Relaxed structures: F-43m InAs(110) on I-42d CuInSe2(110)

2 cells of InAs(110) on 1 of CuInSe2(110), with [1-12] along [1-11]; the film is strained by −4.6% and −5.0% in the plane and +4.1% along its normal. The learned potential PET-MAD placed the film on the substrate, for up to three pairs of terminations. DFT then relaxed up to 6 Å on each side of the interface, with the rest of the substrate held and the rest of the film rigid, and the same atoms of each slab alone.

The interface (22 As, 11 Cu, 33 In and 22 Se atoms), relaxed in r2SCAN+rVV10:
88
Lattice="7.1032 0 0 -2.3901 6.689 0 0 0 60.48" pbc="T T F"
Se 2.552 0.927 7.499
Se 4.715 4.078 7.666
Cu 2.667 3.074 8.387
In -1.908 6.515 8.37
Cu 3.309 0.126 9.608
Se 1.193 4.343 9.711
In 5.916 3.265 9.813
Se 5.732 0.689 9.943
Se 2.285 0.762 11.712
In 2.359 3.377 11.835
Cu 4.705 6.684 11.819
Se 4.801 4.273 11.969
Se 5.988 0.937 13.76
In 3.552 0 13.883
Cu -1.195 3.345 13.883
Se 1.099 4.08 14.007
Se 4.65 4.08 15.806
In 0 0 15.929
Cu 2.357 3.345 15.929
Se 2.436 0.937 16.053
Se 1.241 4.282 17.851
Cu 3.552 0 17.975
In -1.195 3.345 17.975
Se 5.845 0.735 18.098
Se 2.294 0.735 19.897
Cu 0 0 20.02
In 2.357 3.345 20.02
Se 4.793 4.282 20.144
Se 5.988 0.937 21.943
In 3.552 0 22.066
Cu -1.195 3.345 22.066
Se 1.099 4.08 22.19
Se 4.636 4.075 23.977
Cu 2.346 3.333 24.111
In -2.387 6.684 24.101
Se 2.434 0.931 24.233
Se 1.231 4.279 26.023
In -1.183 3.314 26.111
Cu 1.15 6.682 26.158
Se 5.833 0.722 26.261
Se 2.308 0.74 28.074
Cu 0.013 0.089 28.201
In 2.245 3.321 28.236
Se 4.692 4.343 28.205
As 5.98 0.773 30.131
In 3.507 0.143 30.356
In 5.802 3.3 30.439
As 1.102 4.24 30.367
In 6.904 0.142 32.478
As 2.287 0.852 32.551
In 2.228 3.42 32.59
As 4.66 4.249 32.573
In 3.41 0.105 34.787
As 5.868 0.864 34.774
In 5.76 3.433 34.795
As 1.105 4.223 34.799
In 6.958 0.098 37.026
As 2.306 0.874 37.025
In 2.212 3.442 37.026
As 4.662 4.218 37.025
In 3.407 0.098 39.266
As 5.857 0.874 39.266
In 5.763 3.442 39.266
As 1.111 4.218 39.266
In 6.958 0.098 41.507
As 2.306 0.874 41.507
In 2.212 3.442 41.507
As 4.662 4.218 41.507
In 3.407 0.098 43.748
As 5.857 0.874 43.747
In 5.763 3.442 43.748
As 1.111 4.218 43.747
In 6.958 0.098 45.989
As 2.306 0.874 45.988
In 2.212 3.442 45.989
As 4.662 4.218 45.988
In 3.429 0.08 48.187
In 5.785 3.425 48.187
As 5.886 0.852 48.255
As 1.139 4.196 48.255
As 2.3 0.868 50.411
As 4.657 4.212 50.411
In 6.943 0.098 50.562
In 2.196 3.443 50.562
In -0.962 3.167 52.235
In 1.394 6.511 52.235
As 6.066 0.717 52.998
As 1.319 4.061 52.998

The strained slab of F-43m InAs(110) alone (22 As and 22 In atoms), relaxed in r2SCAN+rVV10:
44
Lattice="7.1032 0 0 -2.3901 6.689 0 0 0 36" pbc="T T F"
As 6.054 0.729 6.497
As 1.308 4.073 6.497
In -0.971 3.176 7.264
In 1.385 6.521 7.264
In 6.941 0.104 8.92
In 2.194 3.449 8.919
As 2.3 0.872 9.104
As 4.656 4.216 9.104
As 5.894 0.846 11.24
As 1.147 4.191 11.24
In 3.435 0.076 11.32
In 5.792 3.421 11.32
In 6.958 0.098 13.518
As 2.306 0.874 13.517
In 2.212 3.443 13.518
As 4.662 4.219 13.517
In 3.407 0.098 15.758
As 5.857 0.874 15.758
In 5.763 3.443 15.758
As 1.111 4.219 15.758
In 6.958 0.098 17.999
As 2.306 0.874 17.999
In 2.212 3.443 17.999
As 4.662 4.219 17.999
In 3.407 0.098 20.24
As 5.857 0.874 20.239
In 5.763 3.443 20.24
As 1.111 4.219 20.239
In 6.958 0.098 22.48
As 2.306 0.874 22.48
In 2.212 3.443 22.48
As 4.662 4.219 22.48
In 3.429 0.081 24.679
As 5.886 0.852 24.747
In 5.785 3.425 24.679
As 1.139 4.197 24.747
As 2.3 0.868 26.903
As 4.657 4.213 26.903
In 6.943 0.099 27.054
In 2.196 3.443 27.054
In -0.962 3.167 28.727
In 1.394 6.512 28.727
As 6.066 0.718 29.49
As 1.319 4.062 29.49
